Relaxed structures from a DFT study of B2 adsorbed on Si-terminated tetragonal WSi2(112)

They can include metastable forms and reference structures, such as a clean host or a free molecule. Learned potentials proposed many of the starting structures, and made any amorphous part.

A slab (B2Si60W24), relaxed in rev-vdW-DF2 with the first 48 atoms held:
86
Lattice="12.8777 0 0 -3.2607 9.6582 0 0 0 22.5" pbc="T T F"
Si 3.079 3.092 6
Si 9.518 3.092 6
Si -0.154 6.311 6
Si 6.285 6.311 6
Si 3.051 9.531 6
Si 9.49 9.531 6
Si 5.51 2.3 6.67
Si 11.949 2.3 6.67
Si 2.276 5.519 6.67
Si 8.715 5.519 6.67
Si -0.957 8.739 6.67
Si 5.482 8.739 6.67
W 1.479 1.485 7.322
W 7.918 1.485 7.322
W 4.685 4.705 7.322
W 11.124 4.705 7.322
W 1.451 7.924 7.322
W 7.89 7.924 7.322
Si 3.887 0.671 7.973
Si 10.326 0.671 7.973
Si 0.654 3.89 7.973
Si 7.093 3.89 7.973
Si 3.86 7.109 7.973
Si 10.299 7.109 7.973
Si 3.085 3.098 8.643
Si 9.524 3.098 8.643
Si -0.148 6.317 8.643
Si 6.29 6.317 8.643
Si 3.057 9.537 8.643
Si 9.496 9.537 8.643
W 5.493 2.283 9.294
W 11.932 2.283 9.294
W 2.26 5.503 9.294
W 8.699 5.503 9.294
W -0.973 8.722 9.294
W 5.465 8.722 9.294
Si 1.462 1.468 9.946
Si 7.901 1.468 9.946
Si 4.668 4.688 9.946
Si 11.107 4.688 9.946
Si 1.435 7.907 9.946
Si 7.874 7.907 9.946
Si 3.893 0.676 10.616
Si 10.332 0.676 10.616
Si 0.66 3.896 10.616
Si 7.099 3.896 10.616
Si 3.866 7.115 10.616
Si 10.304 7.115 10.616
W 3.068 3.093 11.317
W 9.524 3.086 11.297
W -0.151 6.323 11.297
W 6.278 6.309 11.275
W 3.049 9.528 11.275
W 9.497 9.532 11.266
Si 5.49 2.291 11.903
Si 11.931 2.292 11.903
Si 2.268 5.534 11.895
Si 8.707 5.498 11.881
Si -0.963 8.714 11.896
Si 5.482 8.745 11.882
Si 1.452 1.463 12.558
Si 4.688 4.71 12.719
Si 7.854 7.871 12.721
Si 7.898 1.452 12.754
Si 11.09 4.662 12.782
Si 1.44 7.912 12.77
W 3.88 0.709 13.2
W 10.39 0.687 13.197
W 0.69 3.921 13.172
W 7.107 3.917 13.199
W 10.318 7.093 13.168
W 3.898 7.174 13.171
Si 9.461 3.075 13.911
Si -0.156 6.25 13.915
Si 6.256 6.303 13.898
Si 9.485 9.404 13.878
Si 3.043 9.517 13.89
Si 3.06 3.118 13.976
Si 5.657 2.234 14.431
Si 2.519 5.518 14.431
Si 8.665 5.683 14.4
Si 5.587 8.772 14.409
Si 11.803 2.498 14.501
Si -0.869 8.639 14.457
B 1.677 0.831 14.63
B 1.079 2.321 14.621

A slab (B2Si60W24), relaxed in rev-vdW-DF2 with the first 48 atoms held:
86
Lattice="12.8777 0 0 -3.2607 9.6582 0 0 0 22.5" pbc="T T F"
Si 3.079 3.092 6
Si 9.518 3.092 6
Si -0.154 6.311 6
Si 6.285 6.311 6
Si 3.051 9.531 6
Si 9.49 9.531 6
Si 5.51 2.3 6.67
Si 11.949 2.3 6.67
Si 2.276 5.519 6.67
Si 8.715 5.519 6.67
Si -0.957 8.739 6.67
Si 5.482 8.739 6.67
W 1.479 1.485 7.322
W 7.918 1.485 7.322
W 4.685 4.705 7.322
W 11.124 4.705 7.322
W 1.451 7.924 7.322
W 7.89 7.924 7.322
Si 3.887 0.671 7.973
Si 10.326 0.671 7.973
Si 0.654 3.89 7.973
Si 7.093 3.89 7.973
Si 3.86 7.109 7.973
Si 10.299 7.109 7.973
Si 3.085 3.098 8.643
Si 9.524 3.098 8.643
Si -0.148 6.317 8.643
Si 6.29 6.317 8.643
Si 3.057 9.537 8.643
Si 9.496 9.537 8.643
W 5.493 2.283 9.294
W 11.932 2.283 9.294
W 2.26 5.503 9.294
W 8.699 5.503 9.294
W -0.973 8.722 9.294
W 5.465 8.722 9.294
Si 1.462 1.468 9.946
Si 7.901 1.468 9.946
Si 4.668 4.688 9.946
Si 11.107 4.688 9.946
Si 1.435 7.907 9.946
Si 7.874 7.907 9.946
Si 3.893 0.676 10.616
Si 10.332 0.676 10.616
Si 0.66 3.896 10.616
Si 7.099 3.896 10.616
Si 3.866 7.115 10.616
Si 10.304 7.115 10.616
W 3.075 3.09 11.277
W 9.507 3.095 11.278
W -0.142 6.304 11.271
W 6.281 6.315 11.277
W 3.047 9.531 11.269
W 9.497 9.528 11.334
Si 5.501 2.299 11.874
Si 11.947 2.299 11.886
Si 2.269 5.513 11.877
Si 8.713 5.52 11.904
Si 5.473 8.733 11.882
Si -0.974 8.735 11.962
Si 7.872 1.47 12.748
Si 4.657 4.683 12.746
Si 11.077 4.708 12.738
Si 1.455 7.918 12.662
Si 7.846 7.924 12.722
Si 1.473 1.478 12.764
W 3.924 0.703 13.185
W 10.331 0.712 13.178
W 0.681 3.932 13.183
W 7.115 3.922 13.198
W 3.873 7.147 13.186
W 10.332 7.117 13.154
Si 3.058 3.067 13.89
Si 9.465 3.107 13.885
Si -0.165 6.303 13.885
Si 6.213 6.336 13.879
Si 2.992 9.519 13.888
Si 9.37 9.633 13.992
Si 5.507 2.398 14.366
Si 11.789 2.587 14.388
Si 2.394 5.494 14.387
Si 5.371 8.976 14.396
Si 8.516 5.673 14.494
Si -0.662 8.627 14.563
B -2.508 8.402 15.194
B 9.478 7.102 15.323

A slab (B2Si60W24), relaxed in rev-vdW-DF2 with the first 48 atoms held:
86
Lattice="12.8777 0 0 -3.2607 9.6582 0 0 0 22.5" pbc="T T F"
Si 3.079 3.092 6
Si 9.518 3.092 6
Si -0.154 6.311 6
Si 6.285 6.311 6
Si 3.051 9.531 6
Si 9.49 9.531 6
Si 5.51 2.3 6.67
Si 11.949 2.3 6.67
Si 2.276 5.519 6.67
Si 8.715 5.519 6.67
Si -0.957 8.739 6.67
Si 5.482 8.739 6.67
W 1.479 1.485 7.322
W 7.918 1.485 7.322
W 4.685 4.705 7.322
W 11.124 4.705 7.322
W 1.451 7.924 7.322
W 7.89 7.924 7.322
Si 3.887 0.671 7.973
Si 10.326 0.671 7.973
Si 0.654 3.89 7.973
Si 7.093 3.89 7.973
Si 3.86 7.109 7.973
Si 10.299 7.109 7.973
Si 3.085 3.098 8.643
Si 9.524 3.098 8.643
Si -0.148 6.317 8.643
Si 6.29 6.317 8.643
Si 3.057 9.537 8.643
Si 9.496 9.537 8.643
W 5.493 2.283 9.294
W 11.932 2.283 9.294
W 2.26 5.503 9.294
W 8.699 5.503 9.294
W -0.973 8.722 9.294
W 5.465 8.722 9.294
Si 1.462 1.468 9.946
Si 7.901 1.468 9.946
Si 4.668 4.688 9.946
Si 11.107 4.688 9.946
Si 1.435 7.907 9.946
Si 7.874 7.907 9.946
Si 3.893 0.676 10.616
Si 10.332 0.676 10.616
Si 0.66 3.896 10.616
Si 7.099 3.896 10.616
Si 3.866 7.115 10.616
Si 10.304 7.115 10.616
W 3.083 3.104 11.298
W 9.511 3.089 11.276
W -0.148 6.312 11.266
W 6.282 6.308 11.275
W 3.04 9.531 11.316
W 9.497 9.524 11.298
Si 5.501 2.314 11.895
Si 11.94 2.279 11.881
Si 2.271 5.495 11.896
Si 8.714 5.526 11.883
Si -0.974 8.73 11.903
Si 5.463 8.729 11.903
Si 1.425 7.901 12.557
Si 7.922 1.49 12.718
Si 11.089 4.651 12.719
Si 1.446 1.441 12.781
Si 4.674 4.691 12.772
Si 7.872 7.889 12.754
W 3.925 0.701 13.173
W 10.341 0.698 13.199
W 0.673 3.873 13.168
W 7.131 3.954 13.172
W 3.853 7.149 13.201
W 10.363 7.125 13.197
Si 3.076 3.029 13.916
Si 9.493 3.08 13.897
Si -0.157 6.184 13.878
Si 6.279 6.293 13.891
Si 9.435 9.512 13.911
Si 3.035 9.552 13.974
Si 5.764 2.287 14.43
Si 11.911 2.45 14.401
Si 8.844 5.53 14.409
Si 5.645 8.659 14.431
Si 2.366 5.417 14.456
Si -1.1 8.935 14.503
B 1.651 7.269 14.628
B 1.053 8.758 14.62

A slab (B2Si60W24), relaxed in rev-vdW-DF2 with the first 48 atoms held:
86
Lattice="12.8777 0 0 -3.2607 9.6582 0 0 0 22.5" pbc="T T F"
Si 3.079 3.092 6
Si 9.518 3.092 6
Si -0.154 6.311 6
Si 6.285 6.311 6
Si 3.051 9.531 6
Si 9.49 9.531 6
Si 5.51 2.3 6.67
Si 11.949 2.3 6.67
Si 2.276 5.519 6.67
Si 8.715 5.519 6.67
Si -0.957 8.739 6.67
Si 5.482 8.739 6.67
W 1.479 1.485 7.322
W 7.918 1.485 7.322
W 4.685 4.705 7.322
W 11.124 4.705 7.322
W 1.451 7.924 7.322
W 7.89 7.924 7.322
Si 3.887 0.671 7.973
Si 10.326 0.671 7.973
Si 0.654 3.89 7.973
Si 7.093 3.89 7.973
Si 3.86 7.109 7.973
Si 10.299 7.109 7.973
Si 3.085 3.098 8.643
Si 9.524 3.098 8.643
Si -0.148 6.317 8.643
Si 6.29 6.317 8.643
Si 3.057 9.537 8.643
Si 9.496 9.537 8.643
W 5.493 2.283 9.294
W 11.932 2.283 9.294
W 2.26 5.503 9.294
W 8.699 5.503 9.294
W -0.973 8.722 9.294
W 5.465 8.722 9.294
Si 1.462 1.468 9.946
Si 7.901 1.468 9.946
Si 4.668 4.688 9.946
Si 11.107 4.688 9.946
Si 1.435 7.907 9.946
Si 7.874 7.907 9.946
Si 3.893 0.676 10.616
Si 10.332 0.676 10.616
Si 0.66 3.896 10.616
Si 7.099 3.896 10.616
Si 3.866 7.115 10.616
Si 10.304 7.115 10.616
W 3.086 3.093 11.266
W 9.515 3.089 11.275
W -0.147 6.305 11.298
W 6.273 6.312 11.317
W 3.055 9.543 11.297
W 9.483 9.528 11.275
Si 5.504 2.275 11.896
Si 11.948 2.306 11.883
Si 2.259 5.511 11.903
Si 8.696 5.51 11.903
Si -0.965 8.717 11.881
Si 5.474 8.753 11.895
Si 4.658 4.682 12.558
Si 1.444 1.432 12.719
Si 7.895 7.929 12.719
Si 7.907 1.472 12.771
Si 11.105 4.67 12.754
Si 1.418 7.88 12.781
W 3.907 0.653 13.168
W 10.364 0.734 13.172
W 0.719 3.906 13.197
W 7.086 3.929 13.201
W 3.897 7.14 13.172
W 10.314 7.136 13.199
Si 3.076 2.965 13.878
Si 9.512 3.074 13.891
Si -0.209 6.292 13.911
Si 3.049 9.468 13.916
Si 9.465 9.52 13.896
Si 6.267 6.334 13.975
Si 12.072 2.316 14.409
Si 8.873 5.444 14.431
Si 5.729 8.732 14.43
Si -0.996 8.891 14.401
Si 5.598 2.199 14.457
Si 2.133 5.716 14.502
B 4.885 4.051 14.628
B 4.285 5.54 14.621
